Relaxed surfaces of WSi2O7 (P42212)

Miller indices refer to the conventional cell with roughly a = 8.6 Å, c = 8.2 Å. A slab's termination, or an adsorbate's site, needn't be the most stable one. Unless it was free, the lattice is the bulk crystal's, which may come from another functional.

A (301) slab (112 O, 32 Si and 16 W atoms), relaxed in r2SCAN with the first 64 atoms held:
160
Lattice="8.573 0 0 0 25.8775 0 0 0 25.6117" pbc="T T F"
O 4.287 0.625 10.828
O 0 13.564 10.828
W 4.287 13.735 10.888
O 4.982 9.113 11.112
O 1.051 11.17 11.101
O 7.885 22.019 11.083
O 3.235 24.109 11.101
Si 5.357 5.104 11.264
Si 7.501 18.042 11.266
O 6.83 4.478 11.443
O 1.726 0.325 11.452
O 0 2.415 11.456
O 2.543 13.299 11.472
O 4.287 15.363 11.459
O 6.013 17.453 11.463
Si 3.215 25.613 11.65
Si 1.07 12.674 11.651
O 5.338 6.607 11.814
O 0.696 8.665 11.803
O 7.522 19.546 11.814
O 3.598 21.636 11.832
W 0 4.043 12.028
O 4.287 4.213 12.088
O 0 17.152 12.088
W 4.287 17.574 12.236
Si 5.358 8.124 12.326
Si 7.503 21.063 12.325
O 4.975 12.813 12.394
O 7.877 25.708 12.396
O 1.743 4.017 12.756
O 0 6.255 12.804
O 6.847 8.46 12.849
O 2.56 16.996 12.763
O 4.287 19.202 12.807
O 6.03 21.44 12.855
O 0.688 12.644 13.218
O 3.591 25.626 13.216
Si 3.216 4.394 13.287
Si 1.072 17.333 13.285
W 0 7.883 13.376
O 4.287 8.305 13.524
O 0 21.243 13.524
W 4.287 21.414 13.584
O 7.885 3.821 13.779
O 3.235 5.911 13.798
O 4.982 16.792 13.809
O 1.051 18.85 13.798
Si 5.357 12.783 13.961
Si 7.501 25.721 13.962
O 1.726 8.004 14.148
O 6.83 12.157 14.139
O 0 10.094 14.152
O 2.543 20.979 14.169
O 4.287 23.042 14.156
O 6.013 25.132 14.16
Si 3.215 7.415 14.346
Si 1.07 20.353 14.347
O 7.522 1.348 14.51
O 3.598 3.438 14.529
O 5.338 14.286 14.51
O 0.696 16.344 14.499
W 0 11.722 14.724
O 4.287 11.893 14.784
O 0 24.831 14.784
O 0.283 1.629 6.505
O 4.493 5.848 6.908
O 8.489 18.627 6.935
O 0.705 23.065 7.815
Si 0.415 2.28 7.86
O 3.495 10.346 7.918
O 4.151 17.344 7.915
O 0.587 3.803 8.25
W 3.997 6.209 8.481
W 0.278 19.127 8.507
O 8.129 6.359 8.645
O 6.036 9.992 8.646
O 0.14 14.511 8.617
O 5.232 2.025 8.658
O 2.228 5.805 8.66
O 8.343 20.81 8.726
O 4.295 7.929 8.782
O 7.691 12.097 8.83
O 2.076 19.032 8.792
O 6.81 23.118 8.791
O 4.976 25.115 8.793
Si 0.632 5.305 8.942
Si 7.428 10.542 8.949
Si 1.65 15.011 8.964
O 1.756 16.573 9.014
Si 3.101 17.677 8.963
Si 5.366 23.625 8.985
O 0.542 1.326 9.193
O 2.962 14.196 9.239
O 0.028 9.607 9.383
W 4.19 9.999 9.434
O 4.304 22.531 9.401
W 0.093 22.757 9.371
Si 5.265 0.771 9.524
Si 7.628 13.588 9.524
O 4.931 5.164 9.692
O 7.9 18.049 9.678
O 6.083 13.909 9.933
O 6.81 0.471 10.148
O 4.294 11.727 10.075
O 1.753 22.198 10.07
O 0.201 24.528 10.056
O 2.578 9.338 10.163
O 3.557 17.844 10.533
O 0.715 4.887 10.561
Si 1.113 9.641 10.627
Si 3.191 22.589 10.627
W 8.551 0.382 10.708
W 4.265 25.075 14.904
Si 7.478 2.868 14.984
Si 5.399 15.816 14.984
O 7.843 7.613 15.078
O 5.002 20.57 15.051
O 6.865 16.119 15.449
O 6.039 3.259 15.541
O 0.008 13.73 15.537
O 2.524 24.986 15.464
O 4.488 0.929 15.556
O 1.797 11.548 15.679
O 3.613 7.408 15.933
O 0.644 20.292 15.919
Si 3.341 11.868 16.088
Si 0.978 24.685 16.088
W 4.379 2.7 16.241
O 0.017 2.926 16.21
W 8.477 15.458 16.178
O 4.315 15.85 16.229
O 7.249 11.261 16.373
O 4.829 24.131 16.419
Si 1.079 1.831 16.626
Si 7.388 7.78 16.649
O 6.043 8.884 16.597
Si 5.936 10.446 16.648
Si 3.142 14.915 16.662
Si 4.918 20.152 16.67
O 0.69 0.342 16.819
O 2.523 2.338 16.82
O 6.362 6.424 16.82
O 3.405 13.36 16.782
O 0.008 17.528 16.83
O 4.056 4.647 16.886
O 4.426 10.946 16.995
O 1.75 15.465 16.966
O 3.842 19.098 16.966
O 6.514 19.652 16.951
O 0.946 23.432 16.954
W 4.565 6.33 17.104
W 8.283 19.248 17.131
O 4.874 21.654 17.361
O 8.437 8.113 17.697
O 7.781 15.111 17.693
O 4.992 2.392 17.797
Si 4.701 23.177 17.752
O 4.202 6.83 18.677
O 0.207 19.609 18.704
O 4.57 23.827 19.107

A (100) slab (56 O, 16 Si and 8 W atoms), relaxed in r2SCAN:
80
Lattice="8.1387 0 0 0 8.573 0 0 0 32.7197" pbc="T T F"
O 2.03 1.039 7.373
O 6.129 1.007 7.389
Si 2.527 1.359 8.766
Si 5.628 1.356 8.774
O 4.077 1.582 9.234
O 1.973 3.028 9.266
O 6.186 3.022 9.251
O 1.947 0.386 10.036
O 6.196 0.394 10.059
O 1.917 6.182 10.141
O 6.213 6.201 10.123
O 4.095 4.491 10.226
W 2.372 4.374 10.347
W 6.448 4.366 10.368
O 0.035 4.353 10.547
O 4.067 7.494 10.729
Si 2.471 7.639 10.745
Si 5.663 7.64 10.748
O 5.953 3.759 12.014
O 2.246 3.755 12.053
O 2.009 7.62 12.33
O 6.097 7.616 12.344
O 0 3.069 13.247
O 2.07 1.473 13.358
O 6.021 1.489 13.354
Si 1.598 3 13.357
Si 6.543 2.997 13.355
O 0.009 8.25 14.05
W 1.736 8.28 14.062
O 4.079 8.307 14.118
W 5.805 8.286 14.074
O 2.105 3.894 14.594
O 6.016 3.901 14.577
O 2.081 6.58 14.872
O 6.008 6.57 14.88
Si 1.593 5.152 15.487
Si 6.527 5.152 15.483
O 8.129 5.177 15.487
O 6.209 0.57 15.744
O 1.917 0.579 15.754
O 2.153 4.866 16.966
O 5.999 4.857 16.976
Si 2.476 0.866 17.233
O 4.079 0.891 17.232
Si 5.681 0.865 17.236
O 1.988 2.294 17.848
O 6.2 2.283 17.839
O 1.965 8.181 18.126
O 6.193 8.188 18.143
W 6.403 4 18.645
O 8.129 4.021 18.602
W 2.333 3.994 18.657
O 4.06 3.963 18.67
O 1.999 5.76 19.362
O 6.187 5.775 19.366
Si 2.472 7.286 19.363
Si 5.665 7.283 19.364
O 4.07 7.356 19.473
O 2.06 3.334 20.389
O 6.111 3.33 20.375
O 1.823 8.042 20.666
O 6.255 8.045 20.706
O 0.003 3.207 21.99
Si 1.598 3.352 21.974
Si 6.546 3.353 21.972
O 4.034 0.067 22.173
W 1.697 0.088 22.373
W 5.76 0.079 22.352
O 8.113 0.205 22.494
O 2.152 1.896 22.579
O 5.995 1.915 22.597
O 2.123 4.673 22.683
O 6.012 4.681 22.661
O 8.131 5.869 23.486
O 2.097 7.314 23.454
O 6.022 7.308 23.469
Si 6.58 5.642 23.946
Si 1.542 5.645 23.954
O 2.04 5.325 25.346
O 6.079 5.294 25.331
